Relaxed structures: P63/mmc MoS2(0001) on I-42m Cu2CdSnTe4(103)

8 cells of MoS2(0001) on 1 of Cu2CdSnTe4(103), with [11-20] along [010]; the film is strained by +1.7% and −2.1% in the plane and +0.8% along its normal. The learned potential PET-MAD placed the film on the substrate, for up to three pairs of terminations. DFT then relaxed up to 6 Å on each side of the interface, with the rest of the substrate held and the rest of the film rigid, and the same atoms of each slab alone.

The interface (7 Cd, 14 Cu, 32 Mo, 64 S, 7 Sn and 28 Te atoms), relaxed in r2SCAN+rVV10:
152
Lattice="6.2137 0 0 -3.1068 11.1805 0 0 0 61.44" pbc="T T F"
Te 1.472 2.06 6.856
Te -1.427 8.698 7.774
Sn -2.596 11.103 8.099
Te 4.827 4.77 8.499
Cu 3.521 6.879 8.959
Cd 3.135 2.615 9.075
Te 4.58 0.194 9.789
Cu -0.141 9.339 9.927
Te 1.473 7.332 10.323
Sn -0.001 5.025 10.873
Te 1.571 2.794 11.467
Cu -0.007 0.772 11.72
Te -1.559 9.921 12.006
Cd 3.107 7.642 12.593
Te 4.673 5.368 13.19
Cu 3.107 3.347 13.451
Te 4.648 1.305 13.698
Sn 0 10.232 14.309
Te 1.541 7.979 14.92
Cu 0 5.937 15.167
Te 1.566 3.916 15.428
Cd 0 1.641 16.025
Te -1.541 10.548 16.622
Cu 3.107 8.527 16.883
Te -1.566 6.484 17.13
Sn 3.107 4.231 17.741
Te 4.648 1.978 18.352
Cu 0 11.117 18.599
Te 1.566 9.095 18.86
Cd 0 6.821 19.457
Te 1.566 4.547 20.054
Cu 0 2.526 20.315
Te 1.541 0.484 20.562
Sn 3.107 9.411 21.173
Te -1.566 7.158 21.784
Cu 3.107 5.116 22.031
Te 4.673 3.095 22.292
Cd 3.107 0.821 22.889
Te 1.566 9.727 23.486
Cu 0 7.706 23.747
Te 1.541 5.664 23.994
Sn 0 3.411 24.605
Te 1.545 1.173 25.216
Cu 3.085 10.329 25.475
Te -1.575 8.268 25.678
Cd 3.091 5.999 26.371
Te 4.624 3.674 26.902
Cu 2.904 1.751 27.325
Te 1.451 10.912 27.381
Sn 0.065 8.528 27.913
Cu 0.387 4.006 28.388
Te 1.503 6.26 28.744
Cd 0.491 0.211 29.102
Te 1.912 2.464 29.567
Te -1.502 9.021 30.127
Cu 2.837 7.378 30.599
S 2.532 7.135 32.845
S 2.517 1.509 32.927
S 5.618 1.513 32.916
S 0.956 4.307 32.881
S 4.075 4.306 32.88
S -0.587 7.111 32.896
S 0.958 9.938 32.92
S -2.17 9.948 32.971
Mo 2.515 5.258 34.424
Mo 0.962 8.062 34.44
Mo 0.962 2.467 34.464
Mo 4.065 2.471 34.468
Mo -0.588 5.26 34.45
Mo -2.138 8.065 34.455
Mo -0.597 10.856 34.5
Mo 2.501 10.862 34.516
S 2.513 1.54 36.039
S 5.619 1.55 36.041
S 0.971 4.33 36.003
S 4.062 4.334 36.002
S -0.584 7.112 36.006
S 2.515 7.105 35.983
S 0.951 9.887 36.046
S -2.151 9.898 36.054
S 0.96 2.503 39.147
S 4.067 2.503 39.147
S -0.594 5.298 39.147
S 2.513 5.298 39.147
S -2.147 8.094 39.147
S 0.96 8.094 39.147
S -0.594 10.889 39.147
S 2.513 10.889 39.147
Mo 2.513 1.562 40.705
Mo 5.62 1.562 40.705
Mo 0.96 4.358 40.705
Mo 4.066 4.358 40.705
Mo -0.594 7.153 40.705
Mo 2.513 7.153 40.705
Mo -2.147 9.948 40.705
Mo 0.96 9.948 40.705
S 0.96 2.503 42.263
S 4.067 2.503 42.263
S -0.594 5.299 42.263
S 2.513 5.299 42.263
S -2.147 8.094 42.263
S 0.96 8.094 42.263
S -0.594 10.889 42.263
S 2.513 10.889 42.263
S 2.508 1.562 45.395
S 5.615 1.562 45.395
S 0.955 4.357 45.395
S 4.061 4.357 45.395
S -0.599 7.152 45.395
S 2.508 7.152 45.395
S -2.152 9.947 45.395
S 0.955 9.947 45.395
Mo 0.954 2.503 46.953
Mo 4.061 2.503 46.953
Mo -0.599 5.298 46.953
Mo 2.508 5.298 46.953
Mo -2.152 8.093 46.953
Mo 0.954 8.093 46.953
Mo -0.599 10.889 46.953
Mo 2.508 10.889 46.953
S 2.508 1.562 48.511
S 5.615 1.562 48.511
S 0.955 4.357 48.511
S 4.061 4.357 48.511
S -0.599 7.152 48.511
S 2.508 7.152 48.511
S -2.152 9.948 48.511
S 0.955 9.948 48.511
S 0.949 2.487 51.564
S 4.056 2.487 51.564
S -0.604 5.282 51.564
S 2.502 5.282 51.564
S -2.158 8.078 51.564
S 0.949 8.078 51.564
S -0.604 10.873 51.564
S 2.502 10.873 51.564
Mo 2.502 1.547 53.121
Mo 5.609 1.547 53.121
Mo 0.949 4.342 53.121
Mo 4.056 4.342 53.121
Mo -0.604 7.137 53.121
Mo 2.502 7.137 53.121
Mo -2.158 9.932 53.121
Mo 0.949 9.932 53.121
S 0.95 2.487 54.678
S 4.057 2.487 54.678
S -0.604 5.282 54.678
S 2.503 5.282 54.678
S -2.157 8.078 54.678
S 0.95 8.078 54.678
S -0.603 10.873 54.678
S 2.503 10.873 54.678

The strained slab of P63/mmc MoS2(0001) alone (32 Mo and 64 S atoms), relaxed in r2SCAN+rVV10:
96
Lattice="6.2137 0 0 -3.1068 11.1805 0 0 0 35.84" pbc="T T F"
S 2.509 1.53 7.072
S 5.616 1.531 7.073
S 0.956 4.325 7.072
S 4.063 4.325 7.072
S -0.598 7.12 7.072
S 2.51 7.12 7.073
S -2.151 9.916 7.073
S 0.956 9.916 7.073
Mo 0.954 2.471 8.63
Mo 4.062 2.47 8.629
Mo -0.599 5.266 8.63
Mo 2.508 5.266 8.629
Mo -2.152 8.061 8.63
Mo 0.955 8.061 8.63
Mo -0.599 10.856 8.629
Mo 2.508 10.856 8.63
S 2.508 1.529 10.186
S 5.614 1.53 10.186
S 0.954 4.325 10.187
S 4.061 4.324 10.186
S -0.599 7.12 10.186
S 2.508 7.12 10.186
S -2.152 9.915 10.186
S 0.954 9.915 10.187
S 0.96 2.451 13.237
S 4.067 2.451 13.237
S -0.593 5.247 13.237
S 2.514 5.247 13.237
S -2.147 8.042 13.237
S 0.96 8.042 13.237
S -0.593 10.837 13.237
S 2.514 10.837 13.237
Mo 2.513 1.511 14.794
Mo 5.62 1.511 14.794
Mo 0.96 4.306 14.794
Mo 4.067 4.306 14.794
Mo -0.594 7.101 14.794
Mo 2.513 7.101 14.794
Mo -2.147 9.896 14.794
Mo 0.96 9.896 14.794
S 0.96 2.452 16.352
S 4.067 2.452 16.352
S -0.593 5.247 16.352
S 2.514 5.247 16.352
S -2.147 8.042 16.352
S 0.96 8.042 16.352
S -0.593 10.837 16.352
S 2.514 10.837 16.352
S 2.508 1.51 19.485
S 5.615 1.51 19.485
S 0.955 4.305 19.485
S 4.062 4.305 19.485
S -0.599 7.1 19.485
S 2.508 7.1 19.485
S -2.152 9.896 19.485
S 0.955 9.896 19.485
Mo 0.955 2.451 21.043
Mo 4.062 2.451 21.043
Mo -0.599 5.246 21.043
Mo 2.508 5.246 21.043
Mo -2.152 8.042 21.043
Mo 0.955 8.042 21.043
Mo -0.599 10.837 21.043
Mo 2.508 10.837 21.043
S 2.508 1.51 22.601
S 5.615 1.51 22.601
S 0.955 4.306 22.601
S 4.062 4.306 22.601
S -0.599 7.101 22.601
S 2.508 7.101 22.601
S -2.152 9.896 22.601
S 0.955 9.896 22.601
S 0.949 2.436 25.653
S 4.056 2.436 25.653
S -0.604 5.231 25.653
S 2.503 5.231 25.653
S -2.157 8.026 25.653
S 0.949 8.026 25.653
S -0.604 10.821 25.653
S 2.503 10.821 25.653
Mo 2.503 1.495 27.211
Mo 5.609 1.495 27.211
Mo 0.949 4.29 27.211
Mo 4.056 4.29 27.211
Mo -0.604 7.085 27.211
Mo 2.503 7.085 27.211
Mo -2.158 9.88 27.211
Mo 0.949 9.88 27.211
S 0.95 2.435 28.768
S 4.057 2.435 28.768
S -0.603 5.231 28.768
S 2.504 5.231 28.768
S -2.157 8.026 28.768
S 0.95 8.026 28.768
S -0.603 10.821 28.768
S 2.504 10.821 28.768

The interface (7 Cd, 14 Cu, 32 Mo, 64 S, 7 Sn and 28 Te atoms), relaxed in r2SCAN+rVV10:
152
Lattice="6.2137 0 0 -3.1068 11.1805 0 0 0 61.44" pbc="T T F"
Te 1.704 10.613 6.904
Te 2.059 6.032 7.551
Cu 3.161 0.994 7.781
Cd 0.623 8.283 8.141
Te 1.32 2.346 8.624
Cu 0.397 4.835 8.894
Sn -3.018 11.078 9.205
Te -1.6 8.734 9.808
Cu 2.873 6.762 9.863
Te 4.584 4.821 10.354
Cd 3.106 2.44 10.854
Te 4.671 0.176 11.484
Cu -0.013 9.332 11.74
Te 1.541 7.305 11.998
Sn 0 5.052 12.609
Te 1.541 2.799 13.22
Cu 0 0.757 13.467
Te -1.541 9.916 13.728
Cd 3.107 7.642 14.325
Te 4.673 5.368 14.922
Cu 3.107 3.347 15.183
Te 4.648 1.305 15.43
Sn 0 10.232 16.041
Te 1.541 7.979 16.652
Cu 0 5.937 16.899
Te 1.566 3.916 17.16
Cd 0 1.641 17.757
Te -1.541 10.548 18.354
Cu 3.107 8.527 18.615
Te -1.566 6.484 18.862
Sn 3.107 4.231 19.473
Te 4.648 1.978 20.084
Cu 0 11.117 20.331
Te 1.566 9.095 20.592
Cd 0 6.821 21.189
Te 1.566 4.547 21.786
Cu 0 2.526 22.047
Te 1.541 0.484 22.294
Sn 3.107 9.411 22.905
Te -1.566 7.158 23.516
Cu 3.107 5.116 23.763
Te 4.673 3.095 24.024
Cd 3.107 0.821 24.621
Te 1.519 9.709 25.19
Cu -0.024 7.671 25.493
Te 1.551 5.656 25.707
Sn -0.006 3.419 26.357
Te 1.46 1.09 26.891
Cu 2.915 10.314 27.258
Te -1.647 8.326 27.392
Cd 3.269 5.858 28
Cu 3.486 1.497 28.269
Te 4.76 3.608 28.72
Sn 0.461 8.516 29.129
Te 1.692 10.9 29.432
Te 1.224 6.1 29.905
S 2.657 1.041 32.869
S 5.769 1.046 32.874
S 1.107 3.845 32.882
S 4.211 3.848 32.877
S -0.461 6.646 32.917
S 2.68 6.648 32.927
S -2.001 9.417 32.885
S 1.103 9.409 32.892
Mo 1.107 1.985 34.435
Mo 4.212 1.985 34.428
Mo -0.448 4.781 34.445
Mo 2.661 4.784 34.449
Mo -0.449 10.373 34.437
Mo 2.659 10.373 34.434
Mo -2 7.583 34.487
Mo 1.109 7.57 34.465
S 2.661 1.046 35.99
S 5.763 1.046 35.989
S 1.105 3.832 35.999
S 4.213 3.829 35.997
S -0.442 6.624 36.026
S 2.658 6.627 36.031
S 1.106 9.438 36.001
S -2.002 9.452 36.009
S 1.106 2.009 39.112
S 4.213 2.009 39.112
S -0.447 4.804 39.112
S 2.66 4.804 39.112
S -2.001 7.599 39.112
S 1.106 7.599 39.112
S -0.447 10.395 39.112
S 2.66 10.395 39.112
Mo 2.659 1.068 40.67
Mo 5.766 1.068 40.67
Mo 1.106 3.864 40.67
Mo 4.213 3.864 40.67
Mo -0.447 6.659 40.67
Mo 2.659 6.659 40.67
Mo -2.001 9.454 40.67
Mo 1.106 9.454 40.67
S 1.106 2.009 42.228
S 4.213 2.009 42.228
S -0.447 4.804 42.228
S 2.66 4.804 42.228
S -2.001 7.6 42.228
S 1.106 7.6 42.228
S -0.447 10.395 42.228
S 2.66 10.395 42.228
S 2.654 1.068 45.361
S 5.761 1.068 45.361
S 1.101 3.863 45.361
S 4.208 3.863 45.361
S -0.453 6.658 45.361
S 2.654 6.658 45.361
S -2.006 9.453 45.361
S 1.101 9.453 45.361
Mo 1.101 2.009 46.919
Mo 4.208 2.009 46.919
Mo -0.452 4.804 46.919
Mo 2.654 4.804 46.919
Mo -2.006 7.599 46.919
Mo 1.101 7.599 46.919
Mo -0.452 10.394 46.919
Mo 2.654 10.394 46.919
S 2.654 1.068 48.476
S 5.761 1.068 48.476
S 1.101 3.863 48.476
S 4.208 3.863 48.476
S -0.452 6.658 48.476
S 2.654 6.658 48.476
S -2.006 9.453 48.476
S 1.101 9.453 48.476
S 1.095 1.993 51.529
S 4.202 1.993 51.529
S -0.458 4.788 51.529
S 2.649 4.788 51.529
S -2.011 7.583 51.529
S 1.096 7.583 51.529
S -0.458 10.379 51.529
S 2.649 10.379 51.529
Mo 2.649 1.053 53.087
Mo 5.756 1.053 53.087
Mo 1.095 3.848 53.087
Mo 4.202 3.848 53.087
Mo -0.458 6.643 53.087
Mo 2.649 6.643 53.087
Mo -2.011 9.438 53.087
Mo 1.095 9.438 53.087
S 1.096 1.993 54.644
S 4.203 1.993 54.644
S -0.457 4.788 54.644
S 2.65 4.788 54.644
S -2.01 7.583 54.644
S 1.096 7.583 54.644
S -0.457 10.379 54.644
S 2.65 10.379 54.644
